Relaxed structures from a DFT study of these cases:
- interstitial Cl in ScAl (Pm-3m)
- a neutral Al vacancy in ScAl (Pm-3m)
- Cl trapped at a vacancy of Al in ScAl (Pm-3m)
- a neutral Sc vacancy in ScAl (Pm-3m)
- Cl trapped at a vacancy of Sc in ScAl (Pm-3m)
- Cl migration by the interstitial mechanism in ScAl (Pm-3m)

They can include metastable forms, forms that only their symmetry keeps from distorting, and reference structures, such as a clean host or a free molecule. Many lattices were held, and may come from another functional. Learned potentials proposed many of the starting structures, and made any amorphous part.

A perfect crystal (ScAl), loosely relaxed in PBEsol with the lattice free:
{"group": "Pm-3m", "cell": {"a": 3.347}, "sites": [["Al", "1b", 0.5, 0.5, 0.5], ["Sc", "1a", 0, 0, 0]]}

A perfect crystal (ScAl), loosely relaxed in RPBE with the lattice free:
{"group": "Pm-3m", "cell": {"a": 3.41}, "sites": [["Al", "1b", 0.5, 0.5, 0.5], ["Sc", "1a", 0, 0, 0]]}

A perfect crystal (ScAl), loosely relaxed in r2SCAN+rVV10 with the lattice free:
{"group": "Pm-3m", "cell": {"a": 3.366}, "sites": [["Al", "1b", 0.5, 0.5, 0.5], ["Sc", "1a", 0, 0, 0]]}

A perfect crystal (ScAl), loosely relaxed in r2SCAN with the lattice free:
{"group": "Pm-3m", "cell": {"a": 3.371}, "sites": [["Al", "1b", 0.5, 0.5, 0.5], ["Sc", "1a", 0, 0, 0]]}

A supercell (54 Al, 1 Cl and 54 Sc atoms), relaxed in r2SCAN:
109
Lattice="10.1124 0 10.1124 0 10.1124 10.1124 0 -10.1124 10.1124" pbc="T T T"
Al 1.685 1.633 5.023
Al 1.685 -1.694 5.093
Sc 0.018 3.371 6.728
Sc 3.352 3.371 6.728
Sc 3.382 0.005 6.756
Al 1.684 -1.677 8.392
Al 5.111 -1.666 8.373
Al 1.685 1.687 8.431
Al 5.057 1.713 8.429
Al 1.685 5.056 8.431
Al 1.685 -5.002 8.461
Sc 3.448 -3.29 10.031
Sc 3.379 0.004 10.104
Sc 6.727 0.004 10.105
Sc 0.004 3.371 10.116
Sc 3.368 3.371 10.114
Sc 6.756 3.371 10.136
Al 1.689 -9.026 11.798
Cl 1.686 -6.741 11.799
Al 5.017 -4.997 11.798
Al 1.688 -4.457 11.798
Al 1.687 -1.693 11.798
Al 5.087 -1.68 11.798
Al 8.395 -1.69 11.799
Al 8.464 1.628 11.799
Al 1.687 1.678 11.798
Al 5.05 1.688 11.799
Al 1.687 5.064 11.798
Al 5.051 5.054 11.798
Al 1.687 8.435 11.799
Sc 3.427 -6.741 13.54
Sc 6.756 -3.375 13.492
Sc 10.105 -3.374 13.491
Sc 3.379 0.003 13.493
Sc 6.726 0.004 13.492
Sc 0.004 3.371 13.481
Sc 3.368 3.371 13.482
Sc 6.756 3.371 13.461
Sc 10.056 3.372 13.539
Sc 3.38 6.739 13.493
Sc 6.726 6.738 13.492
Sc 3.448 -3.29 13.565
Sc 10.037 -0.079 13.562
Sc 3.448 10.032 13.565
Al 1.685 -5.002 15.136
Al 5.078 -8.421 15.189
Al 5.078 -5.061 15.189
Al 8.427 -5.084 15.165
Al 1.685 -1.677 15.205
Al 5.111 -1.667 15.224
Al 8.373 -1.703 15.221
Al 1.685 1.687 15.166
Al 5.057 1.714 15.168
Al 8.406 1.691 15.186
Al 5.057 5.029 15.168
Al 1.685 5.056 15.166
Al 8.405 5.052 15.187
Al 5.111 8.409 15.224
Sc 10.1 -3.376 16.841
Sc 3.382 0.005 16.84
Sc 3.382 6.737 16.841
Sc 6.743 -10.072 16.854
Sc 6.743 -6.741 16.855
Sc 3.382 -3.375 16.869
Sc 6.743 -3.411 16.854
Sc 6.743 0.041 16.855
Sc 10.101 0.006 16.868
Sc 0.018 3.371 16.869
Sc 3.352 3.371 16.869
Sc 6.743 3.371 16.855
Sc 6.743 6.702 16.855
Sc 10.1 6.737 16.868
Al 8.406 -8.422 18.522
Al 5.057 -5.084 18.542
Al 8.406 -5.061 18.523
Al 1.684 -1.693 18.504
Al 5.111 -1.703 18.485
Al 8.373 -1.667 18.488
Al 5.078 1.691 18.52
Al 8.427 1.714 18.544
Al 8.427 5.028 18.544
Al 5.078 5.051 18.521
Al 8.373 8.41 18.488
Al 1.685 1.632 18.573
Sc 10.036 -3.291 20.147
Sc 3.448 -0.08 20.144
Sc 10.036 10.033 20.147
Sc 10.057 -6.742 20.171
Sc 3.379 -3.373 20.216
Sc 6.726 -3.374 20.217
Sc 6.756 0.004 20.217
Sc 10.104 0.003 20.218
Sc 3.426 3.371 20.169
Sc 6.725 3.371 20.249
Sc 6.756 6.738 20.217
Sc 10.105 6.739 20.218
Al 8.463 -4.998 21.91
Al 5.087 -1.69 21.911
Al 8.395 -1.68 21.911
Al 5.017 1.627 21.911
Al 8.432 1.688 21.911
Al 8.432 5.054 21.91
Sc 6.756 0.004 23.604
Sc 10.104 0.003 23.604
Sc 6.725 3.371 23.572
Sc 10.036 -3.291 23.675
Al 8.373 -1.668 25.334
Al 8.427 1.714 25.278
Sc 10.101 0.005 26.953

A supercell (53 Al and 54 Sc atoms), relaxed in r2SCAN:
107
Lattice="10.1124 0 10.1124 0 10.1124 10.1124 0 -10.1124 10.1124" pbc="T T T"
Sc 0.069 0.069 3.44
Sc 3.301 0.069 3.44
Sc 0.069 3.302 3.44
Al 1.685 -1.693 5.056
Sc 3.372 -3.369 6.744
Sc 6.74 -0.002 6.744
Sc 0.069 0.069 6.673
Sc 3.301 0.069 6.673
Sc 0.069 3.301 6.673
Sc 3.301 3.302 6.673
Al 1.685 -5.057 8.426
Al 1.684 -1.667 8.408
Al 5.029 -1.658 8.4
Al 1.685 1.685 8.435
Al 5.037 1.685 8.408
Al 1.685 5.038 8.408
Sc 3.373 -6.739 10.114
Sc 0.001 -3.371 10.113
Sc 3.369 -3.371 10.112
Sc 6.741 -3.371 10.113
Sc 3.373 -0.003 10.111
Sc 6.742 0.001 10.113
Sc 10.11 -0.002 10.115
Sc 3.373 3.373 10.111
Sc 6.741 3.369 10.112
Sc 0.001 6.741 10.113
Sc 3.369 6.742 10.113
Al 1.685 -8.427 11.791
Al 1.686 -5.075 11.817
Al 5.028 -5.084 11.825
Al 1.685 -1.685 11.799
Al 5.051 -1.681 11.802
Al 8.454 -1.659 11.826
Al 1.685 1.685 11.796
Al 5.055 1.685 11.799
Al 8.445 1.686 11.818
Al 1.685 5.055 11.799
Al 5.051 5.052 11.802
Al 1.685 8.445 11.818
Sc 6.739 -6.74 13.482
Sc 3.372 -3.372 13.482
Sc 6.741 -3.371 13.485
Sc 10.11 -3.37 13.481
Sc 0.002 0.002 13.485
Sc 3.368 0.002 13.485
Sc 6.743 -0.002 13.482
Sc 0.002 3.368 13.485
Sc 3.368 3.369 13.485
Sc 6.742 3.372 13.482
Sc 3.372 6.743 13.482
Sc 6.741 6.741 13.485
Sc 3.301 -6.811 13.553
Al 5.064 -8.427 15.17
Al 5.036 -5.076 15.169
Al 8.428 -5.058 15.169
Al 1.685 -5.049 15.169
Al 1.685 -1.686 15.169
Al 5.054 -1.684 15.169
Al 8.446 -1.666 15.168
Al 1.685 1.685 15.169
Al 5.056 1.685 15.169
Al 8.419 1.685 15.168
Al 8.446 5.037 15.169
Al 1.685 5.057 15.169
Al 5.054 5.055 15.169
Al 5.037 8.446 15.169
Sc 6.74 -6.74 16.856
Sc 3.372 -3.372 16.856
Sc 6.741 -3.371 16.853
Sc 10.11 -3.37 16.856
Sc 0.002 0.002 16.852
Sc 3.368 0.002 16.853
Sc 6.743 -0.002 16.856
Sc 0.002 3.369 16.852
Sc 3.368 3.368 16.853
Sc 6.743 3.372 16.856
Sc 6.742 6.742 16.853
Sc 10.11 6.74 16.856
Al 8.428 -8.427 18.539
Al 5.029 -5.083 18.512
Al 8.431 -5.061 18.535
Al 1.684 -1.685 18.539
Al 5.052 -1.681 18.535
Al 8.454 -1.659 18.512
Al 1.685 1.685 18.542
Al 5.055 1.685 18.539
Al 8.445 1.685 18.52
Al 8.454 5.029 18.512
Al 5.051 5.052 18.535
Al 8.431 8.431 18.536
Sc 10.11 -6.739 20.227
Sc 6.741 -3.371 20.225
Sc 3.373 -0.003 20.227
Sc 6.741 0.001 20.225
Sc 10.11 -0.002 20.223
Sc 6.741 3.37 20.225
Sc 10.11 3.373 20.223
Al 8.453 -5.084 21.938
Al 5.029 -1.658 21.938
Al 8.431 -1.681 21.915
Al 5.037 1.685 21.93
Al 8.427 1.685 21.911
Al 8.431 5.052 21.915
Sc 10.11 -3.373 23.594
Sc 6.74 -0.002 23.594
Al 8.428 -1.684 25.281
Al 8.426 1.685 25.281

A supercell (53 Al, 1 Cl and 54 Sc atoms), relaxed in r2SCAN:
108
Lattice="10.1124 0 10.1124 0 10.1124 10.1124 0 -10.1124 10.1124" pbc="T T T"
Sc 0.038 -0.045 3.326
Sc 3.337 0.031 3.401
Al 1.699 -1.706 5.056
Cl 0.472 1.68 5.058
Sc 3.338 0.031 6.71
Sc 3.339 3.341 6.71
Sc 0.004 -6.728 6.756
Sc 0.001 -3.375 6.762
Sc 0.038 -0.046 6.788
Sc 0.041 3.413 6.785
Sc 0.002 6.745 6.761
Al 1.707 -5.046 8.438
Al 1.724 -1.706 8.446
Al 5.046 -1.662 8.4
Al 1.7 1.685 8.449
Al 5.047 1.686 8.411
Al 1.723 5.076 8.447
Sc 0 -6.722 10.107
Sc 0.002 -3.371 10.111
Sc 3.401 -3.371 10.113
Sc 6.712 -3.371 10.111
Sc -0.001 -0.021 10.115
Sc 3.394 -0.001 10.125
Sc 6.74 0.006 10.106
Sc 0 3.39 10.116
Sc 3.393 3.371 10.125
Sc 6.74 3.364 10.107
Sc 0.002 6.741 10.112
Sc -0.001 10.092 10.106
Al 1.697 -8.428 11.776
Al 5.048 -5.08 11.825
Al 1.72 -5.036 11.779
Al 1.705 -1.695 11.787
Al 5.056 -1.681 11.805
Al 8.417 -1.708 11.775
Al 1.68 1.684 11.788
Al 5.068 1.685 11.81
Al 8.445 1.685 11.796
Al 5.055 5.05 11.807
Al 1.705 5.066 11.787
Al 1.721 8.408 11.778
Sc 0.041 -6.701 13.441
Sc 3.338 -6.772 13.513
Sc 0.001 -3.367 13.464
Sc 3.389 -3.358 13.484
Sc 6.742 -3.376 13.491
Sc 0.003 -0.013 13.469
Sc 3.364 0.011 13.494
Sc 6.748 -0.031 13.452
Sc 0.003 3.383 13.469
Sc 3.363 3.359 13.494
Sc 6.749 3.401 13.452
Sc 0 6.738 13.463
Sc 3.39 6.729 13.483
Sc 6.742 6.747 13.492
Al 5.03 -8.427 15.167
Al 5.047 -5.072 15.167
Al 8.439 -5.052 15.169
Al 1.699 -5.039 15.168
Al 1.679 -1.692 15.169
Al 5.068 -1.673 15.168
Al 8.444 -1.685 15.17
Al 1.652 1.685 15.169
Al 5.105 1.685 15.168
Al 8.171 1.685 15.17
Al 5.067 5.042 15.166
Al 1.678 5.063 15.168
Al 8.447 5.055 15.169
Al 5.046 8.443 15.168
Sc 6.75 -6.748 16.846
Sc 6.74 -3.377 16.845
Sc 3.365 0.011 16.843
Sc 3.364 3.36 16.842
Sc 6.74 6.746 16.845
Sc 3.39 -3.359 16.852
Sc 0.004 -0.013 16.869
Sc 6.745 -0.032 16.886
Sc 6.747 3.402 16.884
Sc 3.391 6.728 16.852
Al 8.435 -8.427 18.543
Al 5.046 -5.081 18.513
Al 8.41 -5.049 18.546
Al 5.055 -1.682 18.532
Al 1.682 1.685 18.549
Al 5.067 1.686 18.527
Al 8.443 1.686 18.539
Al 5.054 5.05 18.532
Al 8.41 8.419 18.545
Al 1.707 -1.696 18.55
Al 8.415 -1.709 18.561
Al 8.418 5.077 18.559
Sc 3.401 -3.371 20.226
Sc 6.712 -3.372 20.226
Sc 3.393 -0.001 20.213
Sc 6.74 0.006 20.23
Sc 3.393 3.371 20.215
Sc 6.74 3.364 20.23
Al 8.419 -5.035 21.89
Al 5.048 -1.661 21.938
Al 8.411 -1.693 21.903
Al 5.049 1.684 21.927
Al 8.436 1.685 21.904
Al 8.411 5.064 21.902
Sc 6.752 0.007 23.604
Sc 6.751 3.363 23.603
Al 8.439 -1.69 25.282
Al 8.463 1.685 25.282
Sc 6.75 0.007 26.958

A supercell (54 Al and 53 Sc atoms), relaxed in r2SCAN:
107
Lattice="10.1124 0 10.1124 0 10.1124 10.1124 0 -10.1124 10.1124" pbc="T T T"
Sc 0 -3.297 3.297
Sc 3.297 0 3.298
Sc -0.001 3.298 3.298
Sc -0.001 0 3.491
Al 1.693 -1.693 5.098
Al 1.693 1.694 5.098
Sc 0 -3.381 6.73
Sc 3.381 0.001 6.73
Sc 0 3.382 6.73
Sc 0 -6.814 6.814
Sc 0 0.001 6.789
Sc 6.814 0.001 6.814
Sc -0.001 6.815 6.814
Al 1.693 -5.012 8.418
Al 1.713 -1.713 8.397
Al 5.012 -1.692 8.418
Al 1.713 1.714 8.397
Al 5.012 1.693 8.418
Al 1.693 5.014 8.418
Sc 3.297 -6.815 10.111
Sc 0 -6.616 10.112
Sc 3.379 -3.379 10.112
Sc 0 -3.322 10.112
Sc 6.815 -3.296 10.112
Sc 0 0.001 10.112
Sc 3.322 0.001 10.112
Sc 6.616 0 10.112
Sc 0 3.323 10.112
Sc 6.815 3.297 10.112
Sc 3.38 3.38 10.112
Sc 0 6.617 10.112
Sc 3.297 6.816 10.113
Al 1.466 -8.646 11.577
Al 8.646 -1.466 11.575
Al 8.648 1.463 11.574
Al 1.463 8.648 11.575
Al 5.056 -5.055 11.771
Al 1.693 -5.013 11.806
Al 1.713 -1.713 11.827
Al 5.012 -1.692 11.806
Al 1.713 1.714 11.827
Al 5.012 1.693 11.807
Al 1.693 5.013 11.806
Al 5.056 5.057 11.771
Sc 3.314 -6.797 13.426
Sc 6.799 -3.313 13.426
Sc 0 0.001 13.435
Sc 6.815 0.001 13.41
Sc 6.798 3.314 13.426
Sc 3.313 6.799 13.426
Sc 6.713 -6.712 13.511
Sc 0 -3.381 13.494
Sc 3.399 -3.399 13.511
Sc 3.381 0.001 13.495
Sc 0 3.382 13.495
Sc 3.399 3.401 13.511
Sc 6.713 6.713 13.511
Al 1.693 -1.693 15.127
Al 1.693 1.694 15.126
Al 5.056 -8.448 15.168
Al 1.663 -5.056 15.168
Al 5.057 -5.055 15.169
Al 8.448 -5.055 15.168
Al 5.056 -1.663 15.168
Al 8.419 -1.693 15.21
Al 5.056 1.664 15.168
Al 8.419 1.694 15.211
Al 1.663 5.057 15.169
Al 5.056 5.057 15.168
Al 8.448 5.057 15.168
Al 5.056 8.449 15.168
Sc 0 0.001 16.733
Sc 3.4 -6.712 16.826
Sc 6.713 -3.398 16.826
Sc 6.731 0 16.842
Sc 6.712 3.4 16.826
Sc 3.4 6.713 16.826
Sc 6.798 -6.798 16.911
Sc 3.314 -3.313 16.912
Sc 3.297 0.001 16.927
Sc 3.314 3.314 16.912
Sc 6.798 6.799 16.911
Al 8.419 -5.013 18.531
Al 5.099 -1.692 18.531
Al 8.399 -1.712 18.51
Al 5.1 1.693 18.531
Al 8.399 1.714 18.51
Al 8.419 5.014 18.531
Al 5.056 -5.056 18.565
Al 5.056 5.057 18.565
Al 8.647 -8.647 18.761
Al 1.466 -1.466 18.761
Al 1.464 1.463 18.763
Al 8.647 8.648 18.762
Sc 6.733 -3.379 20.225
Sc 3.495 0 20.225
Sc 6.79 0.001 20.225
Sc 6.733 3.38 20.225
Al 8.419 -5.013 21.918
Al 5.099 -1.692 21.918
Al 8.4 -1.713 21.939
Al 5.098 1.693 21.919
Al 8.399 1.714 21.939
Al 8.419 5.014 21.918
Sc 6.731 0.001 23.606
Al 8.418 -1.692 25.238
Al 8.418 1.694 25.238

A supercell (54 Al, 1 Cl and 53 Sc atoms), relaxed in r2SCAN:
108
Lattice="10.1124 0 10.1124 0 10.1124 10.1124 0 -10.1124 10.1124" pbc="T T T"
Sc 0.073 -0.075 2.902
Al 1.717 -1.718 4.901
Al 1.575 1.737 4.908
Sc 0.019 -0.02 6.628
Sc 3.296 0.052 6.683
Sc 3.274 3.342 6.766
Al 1.611 -5.017 8.331
Al 5.016 -1.612 8.331
Al 1.676 -1.678 8.392
Al 4.991 1.672 8.438
Al 1.581 5.204 8.37
Al 1.607 1.628 8.488
Sc 3.299 -6.694 10.02
Sc 6.692 -3.301 10.02
Sc 0.023 -6.693 10.136
Sc 0.032 -3.371 10.145
Sc 3.369 -3.371 10.057
Sc 3.37 -0.034 10.146
Sc 6.692 -0.025 10.136
Sc 3.299 3.431 10.061
Sc 0.026 3.494 10.138
Sc 0.085 -0.087 10.205
Sc 0.085 7.206 10.195
Cl 0.278 9.831 10.392
Al 5.056 -5.058 11.698
Al 8.38 1.732 11.724
Al 5.016 1.779 11.725
Al 5.08 5.03 11.704
Al 1.682 1.723 11.792
Al 1.729 5.209 11.842
Al 1.812 -8.157 11.92
Al 1.746 -5.053 11.86
Al 1.769 -1.771 11.888
Al 8.155 -1.814 11.921
Al 5.051 -1.748 11.861
Al 2.027 8.086 12.146
Sc 6.697 0.093 13.409
Sc 3.385 -10.025 13.497
Sc 10.025 -3.386 13.497
Sc 0.024 -0.026 13.482
Sc 3.372 0.056 13.485
Sc 3.375 3.39 13.491
Sc 6.712 3.399 13.466
Sc 6.721 6.736 13.491
Sc 3.481 -6.626 13.595
Sc 6.624 -3.483 13.595
Sc 3.432 -3.434 13.554
Sc 3.595 6.515 13.72
Al 8.374 -1.577 15.02
Al 8.487 1.625 15.048
Al 1.609 1.779 15.13
Al 5.11 -8.389 15.221
Al 1.576 -5.067 15.176
Al 8.388 -5.112 15.221
Al 1.737 -1.738 15.165
Al 5.065 -1.577 15.176
Al 5.09 1.723 15.202
Al 1.582 5.017 15.204
Al 8.389 5.021 15.202
Al 5.093 8.529 15.203
Al 5.2 -5.202 15.319
Al 5.208 4.902 15.33
Sc 3.476 -3.477 16.731
Sc 10.059 -3.297 16.795
Sc 0.015 -0.017 16.816
Sc 3.297 0.093 16.809
Sc 3.353 3.392 16.831
Sc 3.367 6.744 16.831
Sc 6.719 6.757 16.83
Sc 6.798 -10.034 16.911
Sc 6.822 -6.824 16.942
Sc 10.033 -6.8 16.912
Sc 6.769 -3.276 16.877
Sc 6.777 0.036 16.891
Sc 10.075 3.334 16.892
Sc 6.855 3.257 16.971
Al 1.808 -1.81 18.269
Al 5.099 -5.101 18.491
Al 4.907 -1.583 18.482
Al 1.62 1.727 18.504
Al 5.083 5.028 18.491
Al 8.384 8.489 18.503
Al 8.439 -4.992 18.55
Al 8.483 -1.609 18.6
Al 4.932 1.621 18.604
Al 8.49 5.181 18.604
Al 8.566 -8.567 18.694
Al 8.554 1.556 18.68
Sc 6.786 -6.787 20.147
Sc 3.378 -3.379 20.138
Sc 6.68 -3.301 20.173
Sc 6.767 3.344 20.189
Sc 2.907 -0.086 20.306
Sc 6.617 -0.028 20.25
Al 8.332 -5.017 21.837
Al 8.477 1.634 21.826
Al 4.906 1.739 21.804
Al 8.372 5.205 21.804
Al 8.387 -1.684 21.905
Al 4.901 -1.73 21.956
Sc 10.019 -6.699 23.521
Sc 6.684 0.053 23.52
Sc 6.762 3.349 23.501
Sc 10.058 3.427 23.52
Sc 10.055 -3.374 23.598
Al 8.332 -1.611 25.242
Al 8.43 1.681 25.219
Sc 10.019 -3.298 26.921

A supercell (54 Al, 1 Cl and 53 Sc atoms), relaxed in r2SCAN:
108
Lattice="10.1124 0 10.1124 0 10.1124 10.1124 0 -10.1124 10.1124" pbc="T T T"
Sc 0.002 0.001 2.745
Sc 0 -3.384 3.383
Sc 3.383 0 3.382
Sc 0.001 3.381 3.383
Al 1.667 -1.666 4.931
Al 1.668 1.666 4.933
Sc 0.001 -0.001 6.626
Sc 0.001 -3.349 6.763
Sc 3.321 -3.32 6.791
Sc 3.349 -0.001 6.764
Sc 0.001 3.348 6.764
Sc 3.322 3.32 6.79
Al 1.667 -5.18 8.444
Al 5.18 -1.666 8.445
Al 5.18 1.665 8.444
Al 1.668 5.179 8.444
Al 1.634 -1.633 8.48
Al 1.634 1.632 8.479
Sc -0.001 -7.373 10.111
Sc 0.001 -3.49 10.112
Sc 3.352 -3.352 10.112
Sc 0 -0.001 10.114
Sc 3.488 0 10.113
Sc 7.373 0.001 10.11
Sc 3.352 3.35 10.111
Sc 0.001 3.488 10.112
Sc 3.385 6.729 10.112
Sc 0.001 7.366 10.112
Al 1.635 -1.635 11.746
Al 1.635 1.634 11.746
Al 1.668 -5.18 11.779
Al 5.057 -5.057 11.762
Al 5.181 -1.667 11.778
Al 5.181 1.666 11.779
Al 5.057 5.056 11.762
Al 1.669 5.178 11.78
Al 1.93 -8.184 12.038
Al 8.187 -1.927 12.039
Al 8.184 1.928 12.04
Al 1.928 8.184 12.04
Sc 3.322 -3.322 13.434
Sc 3.322 3.32 13.435
Sc 0.001 -3.35 13.461
Sc 3.351 0 13.46
Sc 6.731 -0.001 13.496
Sc 0.001 3.349 13.461
Sc 3.498 -6.615 13.608
Sc 6.616 -3.498 13.607
Sc 0.001 -0.001 13.597
Sc 6.615 3.498 13.609
Sc 3.498 6.614 13.608
Al 8.447 -1.667 15.045
Al 8.446 1.667 15.046
Al 5.056 -8.465 15.168
Al 1.649 -5.057 15.168
Al 5.058 -5.057 15.168
Al 8.465 -5.056 15.169
Al 5.057 -1.648 15.168
Al 5.058 1.647 15.169
Al 1.649 5.056 15.169
Al 5.056 5.056 15.17
Al 8.465 5.055 15.168
Al 5.056 8.464 15.168
Al 1.667 -1.666 15.29
Al 1.665 1.664 15.29
Sc 6.615 -6.616 16.728
Sc 3.499 -3.499 16.727
Sc 3.498 3.496 16.728
Sc 6.616 6.615 16.729
Sc 0.001 -3.383 16.84
Sc 3.382 0 16.84
Sc 0.001 3.382 16.84
Sc 6.792 -3.321 16.902
Sc 6.765 -0.001 16.876
Sc 6.793 3.32 16.903
Sc 0.001 0.001 17.485
Al 8.185 -8.184 18.294
Al 1.93 -1.931 18.296
Al 1.93 1.929 18.298
Al 8.186 8.183 18.297
Al 8.446 -5.179 18.555
Al 5.057 -5.057 18.573
Al 4.934 -1.667 18.556
Al 8.48 -1.634 18.592
Al 8.48 1.633 18.592
Al 4.934 1.665 18.557
Al 5.057 5.056 18.572
Al 8.447 5.179 18.557
Sc 6.731 -6.729 20.223
Sc 6.762 -3.351 20.224
Cl 0.004 0.002 20.219
Sc 2.742 -0.001 20.223
Sc 6.625 -0.001 20.225
Sc 3.385 3.384 20.224
Sc 6.762 3.35 20.224
Sc 6.729 6.728 20.224
Al 8.445 -5.18 21.893
Al 4.934 -1.668 21.892
Al 8.478 -1.636 21.858
Al 8.479 1.634 21.858
Al 4.934 1.667 21.891
Al 8.446 5.178 21.891
Sc 6.792 -3.322 23.548
Sc 6.793 3.32 23.547
Sc 6.764 0 23.573
Al 8.448 -1.666 25.403
Al 8.449 1.664 25.404
Sc 6.731 -0.001 26.952

A supercell (54 Al, 1 Cl and 53 Sc atoms), relaxed in r2SCAN:
108
Lattice="10.1124 0 10.1124 0 10.1124 10.1124 0 -10.1124 10.1124" pbc="T T T"
Al 1.655 -1.559 4.938
Al 1.591 1.589 4.96
Sc 0.03 -3.315 6.737
Sc 3.325 -3.301 6.74
Sc 3.338 0.022 6.795
Sc 0.025 3.339 6.791
Sc 3.294 3.286 6.783
Al 1.725 -5.074 8.445
Al 5.205 -1.689 8.378
Al 1.717 5.192 8.449
Al 1.679 -1.667 8.52
Al 5.193 1.704 8.461
Al 1.635 1.639 8.569
Sc 3.441 -6.671 10.115
Sc 6.71 -3.407 10.116
Sc 3.437 -3.349 10.116
Sc 7.311 -0.054 10.113
Sc 3.548 -0.018 10.114
Sc 3.384 3.382 10.114
Al 1.676 -1.665 11.707
Al 1.632 1.638 11.656
Al 1.841 -8.267 11.788
Al 1.722 -5.075 11.784
Al 5.193 1.702 11.767
Al 1.713 5.191 11.78
Al 5.063 -5.053 11.863
Al 5.206 -1.686 11.851
Al 8.246 1.941 11.931
Al 5.047 5.045 11.861
Al 1.941 8.235 11.939
Al 8.144 -1.974 12.075
Sc 10.092 -0.025 12.853
Sc 3.365 -10.053 13.431
Sc 0.06 -6.745 13.436
Sc 3.336 0.022 13.433
Sc 0.025 3.337 13.438
Sc 3.292 3.284 13.443
Sc 3.406 -6.713 13.545
Sc 0.029 -3.314 13.491
Sc 3.324 -3.299 13.486
Sc 6.77 0.059 13.479
Sc 0.057 6.761 13.485
Sc 6.674 3.461 13.626
Sc 3.472 6.674 13.631
Sc 6.604 -3.506 13.707
Al 8.484 -1.628 15.038
Al 8.557 1.652 15.052
Al 5.038 -8.472 15.166
Al 1.654 -5.077 15.167
Al 4.974 -5.145 15.168
Al 8.546 -5.072 15.175
Al 5.046 -1.555 15.174
Al 5.038 1.641 15.172
Al 1.654 5.035 15.171
Al 4.974 4.967 15.165
Al 8.547 5.041 15.165
Al 5.046 8.558 15.163
Al 1.654 -1.559 15.293
Al 1.591 1.588 15.272
Sc 6.601 6.606 16.631
Sc 6.671 -6.65 16.713
Sc 3.473 -3.44 16.707
Sc 6.777 -3.334 16.825
Sc 3.409 3.402 16.795
Sc 6.768 -10.055 16.862
Sc 0.058 -3.352 16.856
Sc 6.803 0.029 16.857
Sc 10.103 -0.013 16.853
Sc 3.368 0.058 16.911
Sc 6.811 3.316 16.854
Sc 0.06 3.37 16.906
Al 8.142 8.136 18.265
Al 8.244 -8.169 18.407
Al 1.944 -1.88 18.402
Al 5.047 -5.065 18.482
Al 8.413 -5.095 18.477
Al 5.016 -1.698 18.482
Al 5.064 5.06 18.481
Al 8.418 5.203 18.483
Al 8.415 -1.705 18.577
Al 5.036 1.717 18.566
Al 8.459 1.68 18.636
Al 1.843 1.846 18.55
Sc 10.081 -6.881 20.225
Sc 6.722 -6.653 20.227
Sc 10.093 -3.462 20.225
Sc 3.459 -3.392 20.229
Sc 6.721 -3.393 20.228
Sc 10.067 -0.053 20.223
Sc 3.215 -0.037 20.226
Sc 6.659 -0.023 20.226
Sc 6.766 3.432 20.227
Sc 10.099 3.563 20.225
Sc 10.063 7.298 20.226
Cl 9.93 9.919 20.225
Al 8.461 1.678 21.814
Al 8.418 -1.702 21.874
Al 5.036 1.715 21.887
Al 8.416 -5.096 21.975
Al 5.016 -1.694 21.972
Al 8.422 5.202 21.969
Sc 6.779 -3.333 23.626
Sc 6.806 0.029 23.597
Sc 10.103 -0.012 23.601
Sc 6.813 3.315 23.597
Al 8.484 -1.628 25.418
Al 8.557 1.651 25.405
Sc 10.091 -0.024 27.607
